Relaxed structures: F-43m AlAs(110) on Fd-3m ZnGa2O4(100)

3 cells of AlAs(110) on 2 of ZnGa2O4(100), with [001] along [011]; the film is strained by +3.8% and −2.1% in the plane and −1.0% along its normal. The learned potential PET-MAD placed the film on the substrate, for up to three pairs of terminations. DFT then relaxed up to 6 Å on each side of the interface, with the rest of the substrate held and the rest of the film rigid, and the same atoms of each slab alone.

The interface (27 Al, 27 As, 36 Ga, 72 O and 18 Zn atoms), relaxed in r2SCAN+rVV10:
180
Lattice="5.8848 0 0 0 11.7696 0 0 0 50.4" pbc="T T F"
O 1.43 2.676 7.1
O 4.224 3.878 7.12
O 1.43 8.561 7.1
O 4.224 9.763 7.12
Ga 5.842 3.439 7.463
Ga 5.842 9.323 7.463
Zn 2.922 2.997 8.156
Zn 2.922 8.882 8.156
O 0.058 4.543 9.209
O 0.058 10.428 9.209
O 5.827 1.24 9.258
O 5.827 7.125 9.258
O 2.95 1.308 9.382
Ga 4.431 5.833 9.406
O 2.95 7.192 9.382
Ga 4.431 11.718 9.406
Ga 1.42 0.058 9.46
O 2.896 4.616 9.464
Ga 1.42 5.943 9.46
O 2.896 10.501 9.464
Zn 0.006 2.873 10.387
Zn 0.006 8.758 10.387
O 1.605 0.027 11.394
Ga 2.963 1.48 11.419
Ga 2.927 4.418 11.437
O 1.605 5.912 11.394
O 4.273 5.873 11.366
Ga 2.963 7.365 11.419
Ga 2.927 10.302 11.437
O 4.273 11.758 11.366
O 1.61 2.937 11.516
O 4.279 2.945 11.513
O 1.61 8.822 11.516
O 4.279 8.83 11.513
Zn 5.872 0.001 12.502
Zn 5.872 5.886 12.502
O 2.942 1.605 13.414
O 2.942 4.279 13.414
O 2.942 7.49 13.414
O 2.942 10.164 13.414
Ga 1.471 2.942 13.509
Ga 4.414 2.942 13.509
Ga 1.471 8.827 13.509
Ga 4.414 8.827 13.509
O 0 1.605 13.603
O 0 4.279 13.603
O 0 7.49 13.603
O 0 10.164 13.603
Zn 2.942 0 14.549
Zn 2.942 5.885 14.549
O 1.337 2.942 15.494
O 4.548 2.942 15.494
O 1.337 8.827 15.494
O 4.548 8.827 15.494
Ga 0 1.471 15.589
Ga 0 4.414 15.589
Ga 0 7.356 15.589
Ga 0 10.298 15.589
O 1.337 0 15.684
O 4.548 0 15.684
O 1.337 5.885 15.684
O 4.548 5.885 15.684
Zn 2.942 2.942 16.629
Zn 2.942 8.827 16.629
O 0 1.337 17.575
O 0 4.548 17.575
O 0 7.222 17.575
O 0 10.433 17.575
Ga 1.471 0 17.67
Ga 4.414 0 17.67
Ga 1.471 5.885 17.67
Ga 4.414 5.885 17.67
O 2.942 1.337 17.765
O 2.942 4.548 17.765
O 2.942 7.222 17.765
O 2.942 10.433 17.765
Zn 0 2.942 18.71
Zn 0 8.827 18.71
O 1.605 0 19.655
O 4.279 0 19.655
O 1.605 5.885 19.655
O 4.279 5.885 19.655
Ga 2.942 1.471 19.75
O 1.605 2.942 19.845
O 4.279 2.942 19.845
Ga 2.942 4.414 19.75
Ga 2.942 7.356 19.75
O 1.605 8.827 19.845
O 4.279 8.827 19.845
Ga 2.942 10.298 19.75
Zn 0 0.025 20.78
Zn 0 5.86 20.78
O 2.945 1.603 21.74
O 2.945 4.281 21.74
Ga 1.484 2.942 21.838
Ga 4.412 2.942 21.842
O 2.932 7.49 21.753
Ga 1.453 8.827 21.797
Ga 4.413 8.827 21.796
O 2.932 10.164 21.753
O 0.021 1.619 21.915
O 0.021 4.266 21.915
O 0.005 7.487 21.868
O 0.005 10.167 21.868
Zn 2.987 0.023 22.929
Zn 2.987 5.862 22.929
O 1.31 2.942 23.84
O 4.542 2.942 23.836
Ga 5.828 7.293 23.826
O 1.2 8.827 23.79
O 4.576 8.827 23.764
Ga 5.827 10.362 23.826
O 4.649 0.022 23.928
Ga 5.856 1.464 23.887
Ga 5.857 4.421 23.887
O 4.649 5.862 23.927
O 1.353 5.909 24.113
O 1.353 11.745 24.113
Zn 2.861 8.827 24.662
Zn 2.874 2.942 25.105
O 3.057 1.246 26.043
O 3.058 4.638 26.043
Ga 1.922 6.111 26.006
Ga 1.922 11.542 26.006
O 3.112 7.523 26.071
O 3.112 10.13 26.072
As 0.032 2.941 26.952
Al 3.884 8.826 27.061
As 5.819 6.821 27.184
As 5.819 10.83 27.184
Al 4.358 1.088 27.262
Al 4.358 4.794 27.262
Al 1.376 2.94 29.087
As 2.877 0.983 29.24
As 2.877 4.897 29.24
Al 1.378 6.853 29.22
Al 1.378 10.797 29.22
As 2.85 8.825 29.261
As 5.838 2.94 31.141
Al 4.336 1.001 31.205
Al 4.336 4.88 31.205
As 5.801 6.853 31.197
Al 4.347 8.825 31.205
As 5.801 10.797 31.197
As 2.868 0.979 33.172
Al 1.39 2.94 33.172
As 2.868 4.902 33.172
Al 1.39 6.863 33.172
As 2.868 8.825 33.172
Al 1.39 10.786 33.172
Al 4.332 0.978 35.156
As 5.811 2.941 35.156
Al 4.332 4.902 35.156
As 5.811 6.864 35.156
Al 4.332 8.825 35.156
As 5.811 10.787 35.156
As 2.868 0.979 37.139
Al 1.39 2.94 37.139
As 2.868 4.902 37.139
Al 1.39 6.863 37.139
As 2.868 8.825 37.139
Al 1.39 10.786 37.139
Al 4.347 0.98 39.103
As 5.838 2.942 39.137
Al 4.347 4.904 39.103
As 5.838 6.865 39.137
Al 4.347 8.827 39.103
As 5.838 10.788 39.137
As 2.854 0.975 41.087
As 2.854 4.898 41.087
As 2.854 8.821 41.087
Al 1.373 2.936 41.193
Al 1.373 6.86 41.193
Al 1.373 10.783 41.193
Al 4.763 0.976 42.586
Al 4.763 4.899 42.586
Al 4.763 8.822 42.586
As 0.072 2.935 43.276
As 0.072 6.859 43.276
As 0.072 10.782 43.276

The strained slab of F-43m AlAs(110) alone (27 Al and 27 As atoms), relaxed in r2SCAN+rVV10:
54
Lattice="5.8848 0 0 0 11.7696 0 0 0 30.24" pbc="T T F"
As 0.06 2.941 7.002
As 0.06 6.863 7.003
As 0.059 10.787 7.002
Al 4.748 0.98 7.687
Al 4.748 4.903 7.688
Al 4.748 8.826 7.688
Al 1.359 2.939 9.083
Al 1.359 6.862 9.083
Al 1.359 10.785 9.082
As 2.839 0.977 9.185
As 2.84 4.9 9.185
As 2.839 8.823 9.185
As 5.818 2.937 11.138
As 5.819 6.86 11.138
As 5.819 10.783 11.137
Al 4.328 0.975 11.168
Al 4.327 4.898 11.169
Al 4.328 8.822 11.169
As 2.853 0.972 13.134
Al 1.375 2.933 13.134
As 2.853 4.895 13.134
Al 1.375 6.856 13.134
As 2.853 8.818 13.134
Al 1.375 10.779 13.134
Al 4.317 0.971 15.118
As 5.795 2.933 15.118
Al 4.317 4.894 15.118
As 5.795 6.857 15.118
Al 4.317 8.818 15.118
As 5.795 10.78 15.118
As 2.853 0.972 17.101
Al 1.375 2.933 17.101
As 2.853 4.895 17.101
Al 1.375 6.856 17.101
As 2.853 8.818 17.101
Al 1.375 10.779 17.101
Al 4.332 0.973 19.065
As 5.822 2.935 19.099
Al 4.332 4.896 19.065
As 5.822 6.858 19.099
Al 4.332 8.82 19.065
As 5.822 10.781 19.099
As 2.839 0.968 21.048
As 2.839 4.891 21.048
As 2.839 8.814 21.048
Al 1.358 2.929 21.154
Al 1.358 6.853 21.154
Al 1.358 10.776 21.154
Al 4.747 0.969 22.547
Al 4.747 4.892 22.547
Al 4.747 8.815 22.547
As 0.056 2.928 23.238
As 0.056 6.851 23.238
As 0.056 10.775 23.238

The interface (27 Al, 27 As, 36 Ga, 72 O and 18 Zn atoms), relaxed in r2SCAN+rVV10:
180
Lattice="5.8848 0 0 0 11.7696 0 0 0 50.4" pbc="T T F"
O 1.332 3.342 6.986
O 1.332 9.227 6.986
O 4.409 5.254 7.374
O 4.409 11.139 7.374
Ga 5.814 4.226 7.457
Ga 5.814 10.111 7.457
Zn 2.412 2.984 8.453
Zn 2.412 8.868 8.453
Ga 4.343 5.882 9.175
Ga 4.343 11.767 9.175
O 5.83 1.241 9.303
O 5.83 7.126 9.303
O 2.846 1.336 9.392
O 0.041 4.487 9.39
O 2.846 7.221 9.392
O 0.041 10.371 9.39
O 2.821 4.586 9.529
O 2.821 10.471 9.529
Ga 1.335 0.024 9.619
Ga 1.335 5.909 9.619
Zn 5.871 2.815 10.456
Zn 5.871 8.7 10.456
O 4.246 0.009 11.335
O 4.246 5.894 11.335
O 1.597 0.03 11.497
Ga 2.969 1.47 11.487
Ga 2.954 4.426 11.487
O 1.597 5.915 11.497
Ga 2.969 7.355 11.487
Ga 2.954 10.311 11.487
O 1.618 2.926 11.571
O 4.271 2.94 11.571
O 1.618 8.811 11.571
O 4.271 8.825 11.571
Zn 5.804 0 12.532
Zn 5.804 5.884 12.532
O 2.942 1.605 13.466
O 2.942 4.279 13.466
O 2.942 7.49 13.466
O 2.942 10.164 13.466
Ga 1.471 2.942 13.561
Ga 4.414 2.942 13.561
Ga 1.471 8.827 13.561
Ga 4.414 8.827 13.561
O 0 1.605 13.656
O 0 4.279 13.656
O 0 7.49 13.656
O 0 10.164 13.656
Zn 2.942 0 14.601
Zn 2.942 5.885 14.601
O 1.337 2.942 15.547
O 4.548 2.942 15.547
O 1.337 8.827 15.547
O 4.548 8.827 15.547
Ga 0 1.471 15.642
Ga 0 4.414 15.642
Ga 0 7.356 15.642
Ga 0 10.298 15.642
O 1.337 0 15.737
O 4.548 0 15.737
O 1.337 5.885 15.737
O 4.548 5.885 15.737
Zn 2.942 2.942 16.682
Zn 2.942 8.827 16.682
O 0 1.337 17.627
O 0 4.548 17.627
O 0 7.222 17.627
O 0 10.433 17.627
Ga 1.471 0 17.722
Ga 4.414 0 17.722
Ga 1.471 5.885 17.722
Ga 4.414 5.885 17.722
O 2.942 1.337 17.817
O 2.942 4.548 17.817
O 2.942 7.222 17.817
O 2.942 10.433 17.817
Zn 0 2.942 18.763
Zn 0 8.827 18.763
O 1.605 0 19.708
O 4.279 0 19.708
O 1.605 5.885 19.708
O 4.279 5.885 19.708
Ga 2.942 1.471 19.803
Ga 2.942 4.414 19.803
Ga 2.942 7.356 19.803
Ga 2.942 10.298 19.803
O 1.605 2.942 19.898
O 4.279 2.942 19.898
O 1.605 8.827 19.898
O 4.279 8.827 19.898
Zn 0 11.701 20.829
Zn 0.001 5.918 20.865
O 2.94 1.65 21.774
O 5.857 1.645 21.826
Ga 1.45 2.987 21.832
Ga 4.407 2.989 21.832
O 2.94 4.295 21.794
O 2.956 7.486 21.806
O 2.951 10.126 21.786
Ga 1.47 8.808 21.938
Ga 4.434 8.798 21.913
O 5.868 4.289 21.991
O 0.017 7.484 22.044
O 5.882 10.137 22.013
Zn 3.013 11.76 22.807
Zn 3.066 5.902 22.966
Ga 5.85 1.388 23.703
O 1.257 2.882 23.795
O 1.345 0.091 23.879
O 4.581 0.061 23.942
O 4.544 2.902 23.899
O 1.325 8.811 23.942
Ga 5.842 4.415 24.015
O 4.554 8.826 23.968
Ga 5.811 10.342 24.047
O 1.452 5.782 24.121
O 4.655 5.875 24.066
Ga 0.005 7.328 24.114
Zn 2.876 2.569 24.721
Zn 2.944 9.157 25.084
Ga 2.115 11.366 25.609
O 0.262 10.742 25.936
O 0.337 4.174 25.993
Ga 1.573 5.646 25.994
O 0.369 7.096 26.099
O 2.521 1.42 26.194
Al 5.209 3.508 27.26
Al 5.111 10.909 27.31
As 3.478 5.278 27.413
As 3.625 8.983 27.444
As 3.878 1.351 27.484
Al 5.138 7.164 27.451
As 0.672 3.26 29.334
As 0.72 11.116 29.309
Al 2.21 1.321 29.381
As 0.679 7.137 29.45
Al 2.152 9.099 29.369
Al 2.158 5.208 29.477
Al 5.149 11.106 31.328
As 3.648 1.294 31.373
Al 5.127 3.246 31.357
As 3.661 5.208 31.398
Al 5.091 7.2 31.39
As 3.629 9.166 31.354
Al 2.175 1.298 33.347
As 0.696 3.261 33.347
Al 2.175 5.222 33.347
As 0.696 7.184 33.347
Al 2.175 9.145 33.347
As 0.696 11.107 33.347
As 3.639 1.299 35.33
Al 5.117 3.26 35.331
As 3.639 5.222 35.33
Al 5.117 7.183 35.331
As 3.639 9.146 35.33
Al 5.117 11.107 35.331
Al 2.175 1.298 37.314
As 0.696 3.261 37.314
Al 2.175 5.222 37.314
As 0.696 7.184 37.314
Al 2.175 9.145 37.314
As 0.696 11.107 37.314
As 3.612 1.3 39.312
Al 5.103 3.262 39.278
As 3.612 5.224 39.312
Al 5.103 7.185 39.278
As 3.612 9.147 39.312
Al 5.103 11.108 39.278
As 0.71 3.256 41.261
As 0.71 7.18 41.261
As 0.71 11.103 41.261
Al 2.192 1.295 41.367
Al 2.192 5.218 41.367
Al 2.192 9.141 41.367
Al 4.687 3.258 42.76
Al 4.687 7.181 42.76
Al 4.687 11.104 42.76
As 3.493 1.294 43.451
As 3.493 5.217 43.451
As 3.493 9.14 43.451
